Relaxed crystal structures

Bi2Hf5N4 (P-3m1), relaxed in r2SCAN+rVV10:
{"group": "P-3m1", "cell": {"a": 3.234, "c": 19.044}, "sites": [["Hf", "1a", 0, 0, 0], ["N", "2d", "1/3", "2/3", 0.0682], ["Hf", "2d", "2/3", "1/3", 0.1374], ["N", "2c", 0, 0, 0.2025], ["Hf", "2d", "1/3", "2/3", 0.2705], ["Bi", "2d", "2/3", "1/3", 0.4022]]}

Pb2Hf5N4 (P-3m1), relaxed in r2SCAN+rVV10:
{"group": "P-3m1", "cell": {"a": 3.227, "c": 19.115}, "sites": [["Hf", "1a", 0, 0, 0], ["N", "2d", "1/3", "2/3", 0.0679], ["Hf", "2d", "2/3", "1/3", 0.1367], ["N", "2c", 0, 0, 0.2024], ["Hf", "2d", "1/3", "2/3", 0.2687], ["Pb", "2d", "2/3", "1/3", 0.4066]]}

Na2Hf6N7 (R-3m), relaxed in r2SCAN+rVV10:
{"group": "R-3m", "cell": {"a": 3.191, "c": 67.087}, "sites": [["N", "3a", 0, 0, 0], ["Hf", "6c", 0, 0, 0.6854], ["N", "6c", 0, 0, 0.3738], ["Hf", "6c", 0, 0, 0.7277], ["N", "6c", 0, 0, 0.0803], ["Hf", "6c", 0, 0, 0.4347], ["N", "6c", 0, 0, 0.7835], ["Na", "6c", 0, 0, 0.1416]]}

NaHf6N7 (P-3m1), relaxed in r2SCAN+rVV10:
{"group": "P-3m1", "cell": {"a": 3.188, "c": 19.12}, "sites": [["N", "1a", 0, 0, 0], ["Hf", "2d", "2/3", "1/3", 0.066], ["N", "2d", "1/3", "2/3", 0.142], ["Hf", "2d", "2/3", "1/3", 0.2141], ["N", "2c", 0, 0, 0.2816], ["Hf", "2d", "1/3", "2/3", 0.3568], ["N", "2d", "2/3", "1/3", 0.4093], ["Na", "1b", 0, 0, 0.5]]}

RbHf2TaN4 (P-6m2), relaxed in r2SCAN+rVV10:
{"group": "P-6m2", "cell": {"a": 3.172, "c": 12.02}, "sites": [["Ta", "1a", 0, 0, 0], ["N", "2h", "1/3", "2/3", 0.1098], ["Hf", "2i", "2/3", "1/3", 0.2275], ["N", "2g", 0, 0, 0.3115], ["Rb", "1d", "1/3", "2/3", 0.5]]}

CsTh3N4 (R-3m), relaxed in r2SCAN+rVV10:
{"group": "R-3m", "cell": {"a": 3.722, "c": 39.188}, "sites": [["Th", "3a", 0, 0, 0], ["N", "6c", 0, 0, 0.3693], ["Th", "6c", 0, 0, 0.7445], ["N", "6c", 0, 0, 0.1028], ["Cs", "3b", 0, 0, 0.5]]}

Cs2Hf4Ta2N9 (C2/m), relaxed in r2SCAN+rVV10:
{"group": "C2/m", "cell": {"a": 5.574, "b": 9.681, "c": 9.726, "beta": 90.19}, "sites": [["N", "2a", 0, 0, 0], ["N", "4g", 0, 0.3329, 0], ["Ta", "4i", 0.3245, 0, 0.149], ["Hf", "8j", 0.8283, 0.1648, 0.142], ["N", "4i", 0.649, 0, 0.2387], ["N", "8j", 0.1743, 0.1611, 0.2385], ["Cs", "4h", 0, 0.3336, 0.5]]}

K2Hf4Ta2N9 (C2/m), relaxed in r2SCAN+rVV10:
{"group": "C2/m", "cell": {"a": 5.537, "b": 9.614, "c": 9.049, "beta": 90.31}, "sites": [["N", "2a", 0, 0, 0], ["N", "4g", 0, 0.3326, 0], ["Ta", "4i", 0.3214, 0, 0.1597], ["Hf", "8j", 0.826, 0.1644, 0.1527], ["N", "4i", 0.6483, 0, 0.2589], ["N", "8j", 0.1754, 0.1619, 0.2586], ["K", "4h", 0, 0.3332, 0.5]]}

CsScHf3N5 (R3m), relaxed in r2SCAN+rVV10:
{"group": "R3m", "cell": {"a": 3.251, "c": 44.511}, "sites": [["N", "3a", 0, 0, 0], ["Sc", "3a", 0, 0, 0.6968], ["Hf", "3a", 0, 0, 0.3057], ["N", "3a", 0, 0, 0.3918], ["N", "3a", 0, 0, 0.6098], ["Hf", "3a", 0, 0, 0.0902], ["Hf", "3a", 0, 0, 0.9107], ["N", "3a", 0, 0, 0.7787], ["N", "3a", 0, 0, 0.2227], ["Cs", "3a", 0, 0, 0.4999]]}

CsHf2ZrTiN5 (R3m), relaxed in r2SCAN+rVV10:
{"group": "R3m", "cell": {"a": 3.232, "c": 43.996}, "sites": [["N", "3a", 0, 0, 0], ["Ti", "3a", 0, 0, 0.6919], ["Zr", "3a", 0, 0, 0.3043], ["N", "3a", 0, 0, 0.3866], ["N", "3a", 0, 0, 0.6064], ["Hf", "3a", 0, 0, 0.085], ["Hf", "3a", 0, 0, 0.9074], ["N", "3a", 0, 0, 0.774], ["N", "3a", 0, 0, 0.2189], ["Cs", "3a", 0, 0, 0.4958]]}

CsScHf3N5 (R3m), relaxed in r2SCAN:
{"group": "R3m", "cell": {"a": 3.26, "c": 44.698}, "sites": [["N", "3a", 0, 0, 0], ["Sc", "3a", 0, 0, 0.6968], ["Hf", "3a", 0, 0, 0.3058], ["N", "3a", 0, 0, 0.3917], ["N", "3a", 0, 0, 0.61], ["Hf", "3a", 0, 0, 0.0901], ["Hf", "3a", 0, 0, 0.9109], ["N", "3a", 0, 0, 0.7784], ["N", "3a", 0, 0, 0.2231], ["Cs", "3a", 0, 0, 0.4999]]}

CsScHf3N5 (R3m), no spin, relaxed in r2SCAN+rVV10:
{"group": "R3m", "cell": {"a": 3.251, "c": 44.505}, "sites": [["Cs", "3a", 0, 0, 0], ["Sc", "3a", 0, 0, 0.1969], ["Hf", "3a", 0, 0, 0.4107], ["Hf", "3a", 0, 0, 0.5903], ["Hf", "3a", 0, 0, 0.8057], ["N", "3a", 0, 0, 0.1099], ["N", "3a", 0, 0, 0.2787], ["N", "3a", 0, 0, 0.5], ["N", "3a", 0, 0, 0.7227], ["N", "3a", 0, 0, 0.8918]]}

CsScHf3N5 (P2/m), relaxed in r2SCAN+rVV10:
{"group": "P2/m", "cell": {"a": 5.627, "b": 3.252, "c": 14.945, "beta": 97.15}, "sites": [["N", "1a", 0, 0, 0], ["N", "1e", 0.5, 0.5, 0], ["Sc", "2m", 0.6955, 0, 0.0872], ["Hf", "2n", 0.1946, 0.5, 0.0849], ["N", "2m", 0.3878, 0, 0.1725], ["N", "2n", 0.8963, 0.5, 0.1728], ["Hf", "2m", 0.0906, 0, 0.2697], ["Hf", "2n", 0.5902, 0.5, 0.2685], ["N", "2m", 0.7773, 0, 0.3333], ["N", "2n", 0.2795, 0.5, 0.3339], ["Cs", "1g", 0.5, 0, 0.5], ["Cs", "1f", 0, 0.5, 0.5]]}

CsScHf3N5 (C2/m), relaxed in r2SCAN+rVV10:
{"group": "C2/m", "cell": {"a": 11.142, "b": 6.439, "c": 20.443, "beta": 100.8}, "sites": [["N", "2a", 0, 0, 0], ["N", "2b", 0, 0.5, 0], ["N", "4e", 0.25, 0.25, 0], ["Sc", "4i", 0.6891, 0, 0.0654], ["Sc", "4i", 0.1895, 0, 0.0653], ["Hf", "8j", 0.9382, 0.2508, 0.0638], ["N", "4i", 0.8787, 0, 0.1271], ["N", "4i", 0.3784, 0, 0.1267], ["N", "8j", 0.6239, 0.2507, 0.1275], ["Hf", "4i", 0.0678, 0, 0.1992], ["Hf", "4i", 0.5698, 0, 0.2026], ["Hf", "8j", 0.8179, 0.2485, 0.2017], ["N", "4i", 0.7512, 0, 0.2463], ["N", "4i", 0.2507, 0, 0.2469], ["N", "8j", 1.0006, 0.2492, 0.2474], ["Cs", "4i", 0.1235, 0, 0.3696], ["Cs", "4i", 0.4559, 0, 0.3657]]}

CsSc2Hf2N5 (C2/m), no spin, relaxed in r2SCAN+rVV10:
{"group": "C2/m", "cell": {"a": 11.137, "b": 6.43, "c": 18.754, "beta": 105.91}, "sites": [["N", "2a", 0, 0, 0], ["N", "2b", 0, 0.5, 0], ["N", "4e", 0.25, 0.25, 0], ["Sc", "4i", 0.6999, 0, 0.072], ["Sc", "4i", 0.2005, 0, 0.0714], ["Sc", "8j", 0.9492, 0.2512, 0.0714], ["N", "4i", 0.8993, 0, 0.1424], ["N", "4i", 0.3989, 0, 0.1421], ["N", "8j", 0.6489, 0.2504, 0.1424], ["Hf", "4i", 0.1005, 0, 0.2176], ["Hf", "4i", 0.6042, 0, 0.2229], ["Hf", "8j", 0.8522, 0.2481, 0.2228], ["N", "4i", 0.7937, 0, 0.275], ["N", "4i", 0.293, 0, 0.2754], ["N", "8j", 1.0443, 0.2487, 0.2754], ["Cs", "4i", 0.1828, 0, 0.3997], ["Cs", "4i", 0.5159, 0, 0.3965]]}
